Relaxed structures from a DFT study of B on Si's site at the 90° Shockley partial in Si (Fd-3m)

They can include metastable forms and reference structures, such as a clean host or a free molecule. Learned potentials proposed many of the starting structures, and made any amorphous part.

The defect in the dipole's cell (BSi575), relaxed in r2SCAN:
576
Lattice="18.8602 -18.9094 0.0129 21.0645 18.9094 -0.0214 0 0 15.3992" pbc="T T T"
Si 19.639 -16.149 0.018
Si 21.829 -15.347 0.019
Si 15.069 -12.997 0.014
Si 21.738 -12.988 0.013
Si 17.291 -12.202 0.016
Si 23.924 -12.157 0.012
Si 10.549 -9.868 0.016
Si 17.264 -9.835 0.012
Si 23.902 -9.814 0.007
Si 19.49 -9.05 0.01
Si 19.526 -6.688 0.011
Si 8.26 -5.884 0.01
Si 15.071 -5.895 0.006
Si 21.755 -5.9 0.005
Si 28.349 -5.919 0.01
Si 15.173 -3.528 0.006
Si 21.886 -3.541 -0.002
Si 3.676 -2.758 0.02
Si 17.448 -2.756 0.006
Si 17.744 -0.406 0.015
Si 1.079 0.396 0.028
Si 19.984 0.395 -0.005
Si 20.264 2.746 0.007
Si 34.012 2.701 0.011
Si 7.34 2.794 0.001
Si 13.745 2.898 0.017
Si 29.334 3.419 0.039
Si 22.515 3.538 0.005
Si 36.221 3.546 0.003
Si 15.955 3.606 0.008
Si 29.363 5.819 0.019
Si 16.015 5.942 0.009
Si 22.621 5.898 0.005
Si 31.608 6.639 -0.002
Si 18.227 6.71 0.003
Si 24.866 6.671 0.007
Si 24.895 9.04 0.004
Si 18.247 9.057 0.005
Si 13.844 9.831 0.022
Si 20.456 9.847 -0.001
Si 27.13 9.825 0.014
Si 20.419 12.204 -0.005
Si 27.104 12.202 0.002
Si 16.012 12.944 -0.015
Si 22.63 12.991 -0.005
Si 22.53 15.353 -0.008
Si 30.587 -2.87 0.144
Si 3.345 -0.398 0.08
Si 7.63 0.43 0.072
Si 13.817 12.163 0.052
Si 13.351 0.615 0.264
Si 31.129 -0.624 0.651
Si 11.136 0.619 1.256
Si 33.331 -0.609 1.657
Si 11.723 -3.424 1.808
Si 10.578 2.871 1.76
Si 16.32 -16.147 1.94
Si 18.523 -15.346 1.943
Si 18.421 -12.987 1.938
Si 25.024 -12.956 1.923
Si 13.895 -12.256 1.937
Si 20.629 -12.197 1.936
Si 13.894 -9.862 1.93
Si 20.599 -9.839 1.933
Si 27.186 -9.813 1.906
Si 16.134 -9.061 1.939
Si 29.404 -9.085 1.924
Si 9.432 -9.044 1.943
Si 22.808 -9.04 1.934
Si 29.394 -6.766 1.928
Si 16.17 -6.684 1.941
Si 22.841 -6.688 1.932
Si 9.436 -6.638 1.931
Si 18.419 -5.906 1.937
Si 25.058 -5.908 1.921
Si 11.688 -5.824 1.87
Si 25.151 -3.555 1.925
Si 4.829 -3.536 1.949
Si 18.535 -3.542 1.938
Si 33.736 -2.899 1.924
Si 20.792 -2.755 1.922
Si 27.369 -2.796 1.923
Si 14.062 -2.698 1.911
Si 21.056 -0.401 1.913
Si 27.612 -0.438 1.88
Si 23.327 0.383 1.861
Si 37.703 0.4 1.911
Si 23.627 2.733 1.918
Si 4.075 2.762 1.934
Si 16.969 2.756 1.938
Si 32.73 3.382 1.929
Si 19.197 3.543 1.935
Si 25.923 3.474 1.91
Si 6.228 3.61 1.905
Si 12.711 3.74 1.919
Si 32.72 5.798 1.92
Si 19.299 5.901 1.931
Si 25.993 5.854 1.919
Si 12.73 6.049 1.925
Si 14.949 6.742 1.934
Si 21.524 6.693 1.929
Si 8.343 6.773 1.862
Si 28.268 9.023 1.937
Si 14.949 9.069 1.943
Si 21.556 9.055 1.927
Si 17.149 9.849 1.927
Si 23.782 9.839 1.927
Si 17.11 12.194 1.924
Si 23.755 12.207 1.924
Si 19.305 12.988 1.92
Si 25.978 13.005 1.927
Si 19.192 15.34 1.907
Si 21.384 16.14 1.912
Si 21.075 18.501 1.924
Si 31.591 -6.011 2.019
Si 7.055 -2.706 1.957
Si 14.532 -0.369 2.012
Si 4.477 0.413 2
Si 16.752 0.401 1.963
Si 30.383 2.637 2.028
Si 28.253 6.622 1.958
Si 31.562 -3.687 2.083
Si 6.79 -0.339 2.107
Si 29.81 0.329 2.318
Si 11.234 -0.339 3.463
Si 34.245 0.333 3.674
Si 9.469 3.687 3.696
Si 26.091 -9.065 3.839
Si 12.777 -9.032 3.847
Si 12.795 -6.631 3.825
Si 24.089 -2.761 3.849
Si 10.66 -2.647 3.754
Si 24.301 -0.407 3.825
Si 36.559 -0.417 3.783
Si 1.099 0.403 3.845
Si 26.521 0.357 3.778
Si 33.983 2.7 3.827
Si 13.682 2.793 3.829
Si 22.531 3.532 3.846
Si 36.207 3.53 3.835
Si 22.633 5.898 3.849
Si 9.449 6.012 3.765
Si 24.883 6.669 3.846
Si 24.913 9.049 3.847
Si 20.409 12.195 3.847
Si 27.146 12.248 3.847
Si 22.618 12.982 3.846
Si 22.506 15.341 3.84
Si 18.098 16.144 3.836
Si 19.644 -16.146 3.868
Si 21.832 -15.342 3.87
Si 15.063 -13.012 3.858
Si 21.733 -12.99 3.862
Si 17.286 -12.214 3.861
Si 23.926 -12.192 3.858
Si 10.548 -9.873 3.863
Si 17.263 -9.847 3.859
Si 23.891 -9.847 3.856
Si 19.489 -9.059 3.858
Si 19.527 -6.698 3.857
Si 26.095 -6.737 3.851
Si 28.31 -6.035 3.854
Si 15.057 -5.869 3.864
Si 21.752 -5.904 3.856
Si 8.322 -5.805 3.864
Si 28.324 -3.728 3.864
Si 34.805 -3.61 3.878
Si 15.138 -3.491 3.871
Si 21.862 -3.548 3.853
Si 8.31 -3.389 3.854
Si 3.647 -2.768 3.864
Si 17.437 -2.744 3.867
Si 3.331 -0.406 3.87
Si 17.731 -0.393 3.923
Si 13.431 0.433 3.902
Si 20.004 0.391 3.874
Si 20.279 2.745 3.856
Si 26.99 2.686 3.877
Si 7.295 2.895 3.857
Si 15.902 3.555 3.857
Si 29.357 5.815 3.915
Si 15.991 5.908 3.86
Si 31.608 6.631 3.854
Si 18.207 6.689 3.853
Si 11.642 6.78 3.852
Si 18.234 9.041 3.85
Si 11.634 9.099 3.859
Si 13.855 9.818 3.877
Si 20.444 9.837 3.851
Si 27.152 9.854 3.855
Si 13.836 12.14 3.908
Si 16.016 12.956 3.86
Si 30.461 -2.874 4.022
Si 29.325 3.415 3.977
Si 7.703 0.604 4.123
Si 29.906 -0.624 4.529
Si 9.907 0.61 5.125
Si 27.696 -0.625 5.532
Si 10.445 2.855 5.629
Si 11.713 -3.434 5.739
Si 33.409 -0.432 5.711
Si 37.692 0.393 5.703
Si 8.357 6.754 5.716
Si 21.097 18.509 5.742
Si 16.296 -16.156 5.786
Si 18.505 -15.357 5.791
Si 18.411 -12.997 5.789
Si 25.023 -12.941 5.797
Si 13.939 -12.208 5.783
Si 20.621 -12.207 5.789
Si 13.916 -9.831 5.77
Si 20.589 -9.849 5.787
Si 27.193 -9.822 5.763
Si 22.797 -9.057 5.781
Si 29.399 -9.056 5.796
Si 9.43 -9.05 5.789
Si 16.151 -9.047 5.782
Si 16.184 -6.679 5.779
Si 22.823 -6.71 5.784
Si 29.392 -6.735 5.806
Si 9.435 -6.648 5.785
Si 31.6 -6.001 5.842
Si 18.43 -5.905 5.782
Si 25.034 -5.942 5.781
Si 11.682 -5.832 5.763
Si 4.814 -3.553 5.779
Si 25.099 -3.605 5.784
Si 18.549 -3.545 5.784
Si 27.31 -2.906 5.802
Si 20.804 -2.754 5.788
Si 33.693 -2.795 5.783
Si 7.025 -2.709 5.77
Si 14.022 -2.693 5.817
Si 21.076 -0.403 5.794
Si 4.317 0.407 5.822
Si 16.593 0.407 5.846
Si 23.316 0.394 5.779
Si 23.608 2.745 5.783
Si 4.078 2.773 5.783
Si 16.956 2.75 5.785
Si 19.192 3.536 5.776
Si 25.886 3.504 5.791
Si 32.856 3.504 5.786
Si 6.237 3.632 5.801
Si 12.657 3.595 5.758
Si 12.697 5.942 5.769
Si 19.297 5.897 5.777
Si 25.979 5.876 5.784
Si 32.783 5.878 5.775
Si 14.914 6.698 5.786
Si 21.526 6.684 5.773
Si 28.231 6.657 5.811
Si 14.932 9.037 5.801
Si 21.556 9.047 5.773
Si 28.259 9.044 5.787
Si 17.141 9.818 5.777
Si 23.782 9.829 5.771
Si 17.114 12.162 5.774
Si 23.75 12.196 5.767
Si 19.301 12.986 5.771
Si 25.972 12.991 5.77
Si 19.198 15.345 5.769
Si 21.392 16.144 5.768
Si 31.566 -3.679 5.899
Si 6.526 -0.373 5.884
Si 14.268 -0.331 5.947
Si 30.633 2.672 5.888
Si 31.225 0.364 6.177
Si 9.814 -0.372 7.31
Si 10.409 -2.68 7.596
Si 24.47 -0.418 7.647
Si 26.8 0.287 7.573
Si 34.512 0.368 7.6
Si 9.466 3.681 7.589
Si 9.441 6.005 7.644
Si 19.639 -16.149 7.717
Si 21.829 -15.347 7.719
Si 15.07 -12.996 7.714
Si 21.738 -12.988 7.714
Si 17.292 -12.201 7.716
Si 23.924 -12.157 7.713
Si 10.549 -9.868 7.716
Si 17.264 -9.835 7.713
Si 23.902 -9.814 7.71
Si 12.785 -9.053 7.697
Si 19.49 -9.05 7.712
Si 26.109 -9.028 7.688
Si 12.815 -6.667 7.675
Si 19.526 -6.687 7.713
Si 26.135 -6.688 7.71
Si 8.26 -5.884 7.709
Si 15.071 -5.895 7.705
Si 21.755 -5.9 7.712
Si 28.35 -5.922 7.732
Si 34.775 -3.629 7.7
Si 8.184 -3.51 7.698
Si 15.172 -3.528 7.704
Si 21.885 -3.54 7.722
Si 3.676 -2.758 7.719
Si 17.448 -2.756 7.705
Si 24.132 -2.761 7.728
Si 17.743 -0.406 7.714
Si 36.72 -0.411 7.662
Si 1.079 0.396 7.728
Si 19.983 0.395 7.696
Si 20.264 2.746 7.706
Si 27.035 2.66 7.682
Si 34.013 2.703 7.714
Si 7.34 2.794 7.702
Si 13.745 2.898 7.717
Si 22.515 3.538 7.706
Si 36.222 3.547 7.704
Si 15.955 3.606 7.707
Si 29.363 5.82 7.722
Si 16.015 5.942 7.71
Si 22.621 5.898 7.704
Si 31.608 6.64 7.699
Si 18.227 6.71 7.703
Si 24.866 6.671 7.706
Si 11.64 6.764 7.691
Si 24.895 9.04 7.702
Si 11.63 9.091 7.709
Si 18.247 9.058 7.705
Si 13.845 9.831 7.726
Si 20.456 9.847 7.698
Si 27.129 9.825 7.714
Si 20.419 12.205 7.696
Si 27.103 12.202 7.701
Si 16.012 12.945 7.69
Si 22.63 12.992 7.694
Si 22.53 15.353 7.692
Si 18.081 16.132 7.694
Si 28.369 -3.579 7.805
Si 3.345 -0.398 7.78
Si 7.629 0.43 7.772
Si 29.336 3.421 7.75
Si 13.818 12.162 7.761
Si 30.59 -2.866 7.864
Si 13.351 0.615 7.963
Si 31.129 -0.618 8.361
Si 11.136 0.618 8.955
Si 33.332 -0.606 9.36
Si 11.721 -3.424 9.506
Si 10.579 2.87 9.46
Si 16.322 -16.146 9.641
Si 18.524 -15.344 9.643
Si 18.422 -12.986 9.638
Si 25.026 -12.952 9.624
Si 13.895 -12.255 9.637
Si 20.631 -12.195 9.637
Si 13.893 -9.863 9.629
Si 20.601 -9.838 9.634
Si 27.189 -9.808 9.612
Si 16.132 -9.061 9.639
Si 9.431 -9.043 9.642
Si 22.81 -9.036 9.636
Si 29.392 -9.044 9.646
Si 16.169 -6.684 9.641
Si 22.845 -6.687 9.635
Si 9.436 -6.638 9.63
Si 18.416 -5.907 9.637
Si 25.058 -5.902 9.639
Si 11.688 -5.824 9.569
Si 4.831 -3.536 9.648
Si 18.526 -3.542 9.64
Si 33.698 -2.9 9.646
Si 20.779 -2.754 9.632
Si 14.06 -2.699 9.609
Si 27.632 -0.519 9.617
Si 21.054 -0.401 9.614
Si 23.327 0.382 9.566
Si 37.705 0.402 9.613
Si 23.626 2.733 9.619
Si 4.076 2.763 9.634
Si 16.969 2.756 9.637
Si 32.729 3.382 9.631
Si 19.196 3.544 9.633
Si 25.92 3.48 9.617
Si 6.228 3.613 9.606
Si 12.712 3.736 9.621
Si 32.72 5.797 9.62
Si 19.299 5.901 9.629
Si 25.992 5.859 9.621
Si 12.732 6.044 9.632
Si 14.949 6.742 9.635
Si 21.524 6.693 9.628
Si 8.344 6.778 9.564
Si 28.268 9.025 9.637
Si 14.949 9.07 9.647
Si 21.556 9.055 9.626
Si 17.151 9.849 9.629
Si 23.782 9.841 9.625
Si 17.11 12.193 9.628
Si 23.755 12.208 9.623
Si 19.305 12.988 9.622
Si 25.979 13.006 9.626
Si 19.2 15.34 9.614
Si 21.39 16.142 9.615
Si 21.077 18.503 9.625
Si 29.366 -6.715 9.689
Si 31.578 -6.002 9.714
Si 25.212 -3.555 9.657
Si 7.056 -2.706 9.656
Si 14.531 -0.37 9.71
Si 4.478 0.415 9.7
Si 16.751 0.401 9.662
Si 30.385 2.629 9.732
Si 28.252 6.624 9.659
Si 31.511 -3.681 9.833
Si 6.791 -0.339 9.806
Si 27.476 -2.904 9.879
Si 29.809 0.319 10.034
Si 11.235 -0.34 11.163
Si 34.245 0.336 11.374
Si 9.47 3.687 11.395
Si 12.776 -9.032 11.546
Si 26.113 -9.024 11.539
Si 12.793 -6.632 11.525
Si 24.09 -2.772 11.549
Si 10.66 -2.648 11.454
Si 24.308 -0.415 11.523
Si 36.557 -0.416 11.483
Si 1.101 0.406 11.546
Si 26.528 0.353 11.473
Si 33.984 2.702 11.527
Si 13.685 2.787 11.528
Si 22.528 3.534 11.544
Si 36.208 3.531 11.535
Si 22.632 5.9 11.548
Si 9.45 6.012 11.465
Si 24.88 6.676 11.544
Si 18.236 9.04 11.55
Si 24.912 9.054 11.545
Si 20.41 12.194 11.547
Si 27.147 12.249 11.546
Si 22.619 12.983 11.546
Si 22.512 15.341 11.54
Si 18.095 16.146 11.536
Si 19.649 -16.142 11.568
Si 21.837 -15.336 11.57
Si 15.063 -13.011 11.557
Si 21.741 -12.981 11.562
Si 17.286 -12.213 11.561
Si 23.935 -12.174 11.557
Si 10.548 -9.874 11.563
Si 17.263 -9.847 11.559
Si 23.911 -9.824 11.556
Si 19.488 -9.059 11.558
Si 19.524 -6.698 11.557
Si 26.158 -6.687 11.552
Si 15.055 -5.869 11.564
Si 21.748 -5.904 11.555
Si 8.323 -5.805 11.564
Si 28.31 -5.748 11.558
B 28.324 -3.723 11.569
Si 34.8 -3.609 11.577
Si 15.132 -3.492 11.57
Si 21.861 -3.548 11.553
Si 8.31 -3.389 11.554
Si 3.652 -2.767 11.564
Si 17.427 -2.743 11.567
Si 3.333 -0.405 11.57
Si 17.729 -0.393 11.622
Si 13.432 0.429 11.602
Si 20.001 0.393 11.572
Si 20.277 2.746 11.555
Si 26.988 2.683 11.575
Si 7.296 2.895 11.557
Si 15.903 3.555 11.557
Si 29.357 5.813 11.614
Si 15.992 5.907 11.559
Si 31.607 6.631 11.553
Si 18.209 6.688 11.552
Si 11.64 6.784 11.552
Si 11.631 9.104 11.559
Si 13.851 9.825 11.577
Si 20.445 9.836 11.551
Si 27.151 9.856 11.554
Si 13.825 12.148 11.607
Si 16.008 12.957 11.56
Si 30.204 -2.984 11.713
Si 29.323 3.413 11.675
Si 7.703 0.604 11.823
Si 29.892 -0.671 12.222
Si 9.907 0.609 12.824
Si 27.411 -2.996 13.246
Si 27.69 -0.668 13.207
Si 10.446 2.854 13.328
Si 11.712 -3.434 13.439
Si 33.401 -0.435 13.406
Si 37.692 0.394 13.402
Si 8.358 6.758 13.413
Si 21.097 18.51 13.441
Si 16.297 -16.155 13.485
Si 18.507 -15.357 13.491
Si 18.412 -12.996 13.489
Si 25.025 -12.938 13.495
Si 13.937 -12.21 13.482
Si 20.622 -12.206 13.487
Si 13.914 -9.833 13.47
Si 20.591 -9.849 13.485
Si 27.197 -9.818 13.456
Si 22.799 -9.055 13.478
Si 9.43 -9.049 13.489
Si 16.149 -9.048 13.481
Si 29.388 -9.018 13.475
Si 16.182 -6.68 13.479
Si 22.825 -6.709 13.48
Si 29.366 -6.687 13.451
Si 9.434 -6.647 13.485
Si 31.586 -5.992 13.543
Si 18.427 -5.905 13.481
Si 25.033 -5.937 13.462
Si 11.682 -5.832 13.463
Si 31.508 -3.67 13.542
Si 4.816 -3.552 13.48
Si 25.162 -3.606 13.453
Si 18.54 -3.546 13.481
Si 20.792 -2.754 13.478
Si 33.651 -2.799 13.458
Si 7.027 -2.709 13.471
Si 14.021 -2.694 13.519
Si 21.073 -0.403 13.49
Si 4.317 0.409 13.522
Si 16.592 0.407 13.546
Si 23.313 0.395 13.468
Si 16.956 2.75 13.485
Si 23.606 2.746 13.48
Si 4.08 2.775 13.482
Si 19.192 3.537 13.476
Si 25.88 3.516 13.478
Si 32.852 3.499 13.484
Si 6.238 3.634 13.5
Si 12.658 3.59 13.455
Si 12.7 5.936 13.462
Si 19.297 5.897 13.477
Si 25.976 5.884 13.48
Si 32.78 5.874 13.474
Si 14.915 6.699 13.484
Si 21.526 6.684 13.473
Si 28.231 6.658 13.508
Si 14.932 9.039 13.497
Si 21.556 9.047 13.473
Si 28.259 9.045 13.487
Si 17.142 9.817 13.475
Si 23.783 9.829 13.472
Si 17.113 12.16 13.47
Si 23.75 12.197 13.468
Si 19.301 12.986 13.469
Si 25.972 12.991 13.47
Si 19.203 15.346 13.463
Si 21.396 16.145 13.465
Si 6.526 -0.373 13.583
Si 14.268 -0.332 13.647
Si 30.631 2.658 13.58
Si 31.21 0.343 13.858
Si 9.814 -0.372 15.01
Si 26.785 0.298 15.221
Si 10.409 -2.68 15.297
Si 24.463 -0.417 15.338
Si 34.507 0.366 15.294
Si 9.466 3.681 15.287
Si 9.441 6.005 15.34
Si 12.785 -9.053 15.397
Si 26.109 -9.029 15.382
Si 12.815 -6.667 15.375
Si 26.134 -6.688 15.391
Si 28.366 -3.575 15.351
Si 34.77 -3.631 15.364
Si 8.185 -3.51 15.399
Si 24.133 -2.762 15.375
Si 36.716 -0.411 15.358
Si 27.03 2.667 15.358
Si 11.641 6.762 15.375
Si 11.631 9.09 15.374
Si 18.077 16.131 15.378
